Relaxed structures from a DFT study of C at the coincidence interface of Rh(111) with N-terminated TiN(111)

They can include metastable forms and reference structures, such as a clean host or a free molecule. Learned potentials proposed many of the starting structures, and made any amorphous part.

A slab (CN52Rh96Ti39), relaxed in r2SCAN with the first 42 atoms held:
188
Lattice="10.7495 0 0 -5.3747 9.3093 0 0 0 32.72" pbc="T T F"
Ti 4.55 0.288 12.48
Ti 7.422 0.958 12.477
Ti -0.469 1.658 12.48
Ti 2.421 2.4 12.529
Ti 5.373 3.112 12.477
Ti 8.263 3.81 12.477
Ti 0.378 4.551 12.488
Ti 3.299 5.223 12.488
Ti 6.228 5.936 12.48
Ti -1.627 6.724 12.529
Ti 1.257 7.416 12.488
Ti 4.141 8.067 12.529
Ti -3.73 8.833 12.622
N 0.759 2.892 13.415
N 3.698 3.566 13.418
N -1.256 5.034 13.418
N 1.645 5.73 13.367
N 4.545 6.382 13.415
N -0.37 7.916 13.415
N 2.493 8.59 13.418
N 2.907 0.768 13.537
N 5.789 1.435 13.547
N 8.667 2.158 13.547
N 6.601 4.289 13.547
N -3.284 7.118 13.537
N 5.31 9.304 13.537
Rh 4.339 1.011 15.246
Rh 9.76 1.114 15.246
Rh 6.96 5.757 15.246
Rh 1.761 1.071 15.317
Rh 6.95 1.084 15.296
Rh 8.39 3.339 15.296
Rh 0.394 3.373 15.324
Rh 3.078 3.438 15.32
Rh 5.717 3.459 15.296
Rh -1.057 5.635 15.32
Rh 1.645 5.73 15.347
Rh 4.311 5.826 15.324
Rh -2.448 7.959 15.317
Rh 0.228 7.992 15.324
Rh 2.913 8.118 15.32
Rh 5.621 8.16 15.317
N 10.744 -0.001 6.518
N 2.882 0.715 6.518
N 5.777 1.432 6.507
N 8.676 2.148 6.507
N 0.817 2.861 6.508
N 3.711 3.579 6.507
N 6.607 4.301 6.507
N -1.251 5.017 6.507
N 1.645 5.73 6.501
N 4.543 6.447 6.508
N -3.317 7.166 6.518
N -0.426 7.881 6.508
N 2.475 8.595 6.507
Ti 9.091 0.479 7.276
Ti 1.231 1.195 7.286
Ti 4.124 1.907 7.276
Ti 7.02 2.627 7.265
Ti -0.835 3.346 7.268
Ti 2.057 4.058 7.265
Ti 4.949 4.774 7.268
Ti -2.906 5.494 7.276
Ti -0.009 6.209 7.265
Ti 2.887 6.923 7.265
Ti 5.779 7.639 7.286
Ti -2.076 8.356 7.286
Ti 0.82 9.07 7.268
N 4.533 0.24 8.817
N 7.434 0.955 8.805
N -0.42 1.667 8.817
N 2.467 2.384 8.817
N 5.364 3.104 8.805
N 8.261 3.822 8.805
N 0.406 4.534 8.805
N 3.3 5.255 8.805
N 6.195 5.974 8.817
N -1.664 6.691 8.817
N 1.229 7.401 8.805
N 4.132 8.115 8.817
N -3.73 8.833 8.834
Ti 5.792 1.431 9.93
Ti 8.669 2.162 9.931
Ti 0.806 2.869 9.931
Ti 3.71 3.557 9.933
Ti 6.597 4.288 9.931
Ti -1.271 5.028 9.934
Ti 1.644 5.73 9.909
Ti 4.541 6.435 9.93
Ti -0.414 7.887 9.93
Ti 2.494 8.606 9.934
Ti 10.748 0 9.969
Ti 2.88 0.711 9.969
Ti -3.319 7.17 9.969
N -0.843 3.338 11.146
N 2.056 4.056 11.124
N 4.96 4.772 11.145
N -0.011 6.211 11.125
N 2.889 6.924 11.125
N 0.817 9.08 11.146
N 9.083 0.484 11.16
N 1.233 1.186 11.186
N 4.132 1.912 11.16
N 7.019 2.627 11.16
N -2.906 5.486 11.16
N 5.786 7.645 11.186
N -2.084 8.358 11.186
Rh 0.308 0.338 17.486
Rh 3.022 0.284 17.485
Rh 5.679 0.29 17.486
Rh 8.353 0.326 17.488
Rh -1.025 2.634 17.488
Rh 1.684 2.634 17.506
Rh 4.363 2.635 17.491
Rh 7.024 2.629 17.512
Rh -2.396 4.931 17.487
Rh 0.312 4.949 17.508
Rh 2.998 4.964 17.511
Rh 5.666 4.964 17.491
Rh -3.759 7.268 17.485
Rh -1.053 7.25 17.503
Rh 1.641 7.282 17.507
Rh 4.315 7.315 17.505
Rh 0.307 1.849 19.682
Rh 2.993 1.845 19.688
Rh 5.686 1.849 19.68
Rh 8.373 1.854 19.682
Rh -1.039 4.183 19.683
Rh 1.645 4.179 19.695
Rh 4.34 4.182 19.686
Rh 7.032 4.183 19.68
Rh -2.383 6.512 19.686
Rh 0.302 6.513 19.693
Rh 2.995 6.52 19.695
Rh 5.689 6.521 19.679
Rh -3.723 8.837 19.68
Rh -1.041 8.838 19.677
Rh 1.652 8.84 19.682
Rh 4.342 8.844 19.692
Rh 1.656 1.086 21.896
Rh 4.345 1.079 21.887
Rh 7.031 1.087 21.897
Rh 9.717 1.085 21.899
Rh 0.312 3.41 21.893
Rh 3.008 3.411 21.872
Rh 5.679 3.411 21.874
Rh 8.367 3.408 21.896
Rh -1.034 5.734 21.89
Rh 1.655 5.736 21.889
Rh 4.341 5.725 21.869
Rh 7.026 5.735 21.887
Rh -2.377 8.064 21.891
Rh 0.317 8.064 21.887
Rh 3.002 8.064 21.896
Rh 5.682 8.06 21.895
Rh 0.307 0.312 24.078
Rh 2.995 0.309 24.067
Rh 5.691 0.309 24.067
Rh 8.382 0.31 24.081
Rh -1.032 2.629 24.08
Rh 1.651 2.631 24.072
Rh 4.342 2.634 24.059
Rh 7.034 2.631 24.076
Rh -2.38 4.958 24.066
Rh 0.311 4.957 24.071
Rh 3.001 4.957 24.063
Rh 5.682 4.96 24.059
Rh -3.727 7.292 24.067
Rh -1.031 7.29 24.058
Rh 1.663 7.29 24.07
Rh 4.344 7.293 24.072
Rh 3.014 1.858 26.22
Rh 5.682 1.861 26.221
Rh -1.028 4.249 26.224
Rh 1.665 4.196 26.221
Rh 4.348 4.186 26.212
Rh 7.028 4.194 26.221
Rh -2.376 6.511 26.218
Rh 0.317 6.514 26.218
Rh 2.999 6.505 26.22
Rh 5.694 6.506 26.221
Rh -3.661 8.809 26.223
Rh -1.028 8.843 26.218
Rh 1.605 8.812 26.224
Rh 0.403 1.911 26.353
Rh 8.292 1.91 26.358
Rh 4.346 8.744 26.351
C 9.725 1.083 27.233
